Relaxed structures: In0.1875Ga0.8125Sb/AlSb on In0.1875Ga0.8125Sb(001)

Each layer is strained to the substrate's lattice, and an alloy is one quasirandom cell.

A superlattice of the two layers (Al24Ga20In4Sb48), relaxed in r2SCAN:
96
Lattice="8.7497 0 0 0 8.7497 0 0 0 37.0099" pbc="T T T"
In 0 0 0.805
Ga 4.375 0 0.754
Ga 0 4.375 0.8
Ga 4.375 4.375 0.754
Sb 2.216 4.375 2.302
Sb 6.534 4.375 2.302
Sb 2.302 0 2.379
Sb 6.447 0 2.379
Ga 2.248 2.205 3.854
Ga 6.502 2.205 3.854
Ga 2.248 6.545 3.854
Ga 6.502 6.545 3.854
Sb 0 2.188 5.258
Sb 0 6.562 5.258
Sb 4.375 2.201 5.464
Sb 4.375 6.549 5.464
In 0 0 6.978
Ga 4.375 0 6.994
In 0 4.375 6.978
Ga 4.375 4.375 6.988
Sb 2.274 0 8.611
Sb 6.476 0 8.611
Sb 2.288 4.375 8.589
Sb 6.462 4.375 8.589
Ga 2.241 2.202 10.111
Ga 6.509 2.202 10.111
Ga 2.241 6.548 10.111
Ga 6.509 6.548 10.111
Sb 0 2.271 11.545
Sb 0 6.479 11.545
Sb 4.375 2.187 11.698
Sb 4.375 6.563 11.698
In 0 0 13.167
Ga 4.375 0 13.214
Ga 0 4.375 13.156
Ga 4.375 4.375 13.208
Sb 2.178 4.375 14.707
Sb 6.572 4.375 14.707
Sb 2.264 0 14.794
Sb 6.486 0 14.794
Ga 2.199 2.208 16.262
Ga 6.55 2.208 16.262
Ga 2.199 6.541 16.262
Ga 6.55 6.541 16.262
Sb 0 2.19 17.771
Sb 4.375 2.21 17.798
Sb 4.375 6.539 17.798
Sb 0 6.559 17.771
Al 0 0 19.303
Al 4.375 0 19.307
Al 0 4.375 19.309
Al 4.375 4.375 19.348
Sb 2.186 0 20.846
Sb 6.564 0 20.846
Sb 2.177 4.375 20.862
Sb 6.572 4.375 20.862
Al 2.184 2.184 22.393
Al 6.566 2.184 22.393
Al 2.184 6.565 22.393
Al 6.566 6.565 22.393
Sb 0 2.185 23.933
Sb 4.375 2.187 23.927
Sb 0 6.564 23.933
Sb 4.375 6.563 23.927
Al 0 0 25.47
Al 4.375 0 25.466
Al 0 4.375 25.469
Al 4.375 4.375 25.466
Sb 2.187 0 27.003
Sb 6.563 0 27.003
Sb 2.188 4.375 27.007
Sb 6.562 4.375 27.007
Al 2.186 2.184 28.542
Al 6.563 2.184 28.542
Al 2.186 6.565 28.542
Al 6.563 6.565 28.542
Sb 0 2.185 30.082
Sb 4.375 2.178 30.074
Sb 0 6.565 30.082
Sb 4.375 6.572 30.074
Al 0 0 31.627
Al 4.375 0 31.629
Al 0 4.375 31.616
Al 4.375 4.375 31.589
Sb 2.204 4.375 33.133
Sb 6.546 4.375 33.133
Sb 2.185 0 33.172
Sb 6.565 0 33.172
Al 2.2 2.205 34.69
Al 6.55 2.205 34.69
Al 2.2 6.544 34.69
Al 6.55 6.544 34.69
Sb 4.375 2.188 36.243
Sb 0 2.279 36.192
Sb 0 6.471 36.192
Sb 4.375 6.561 36.243
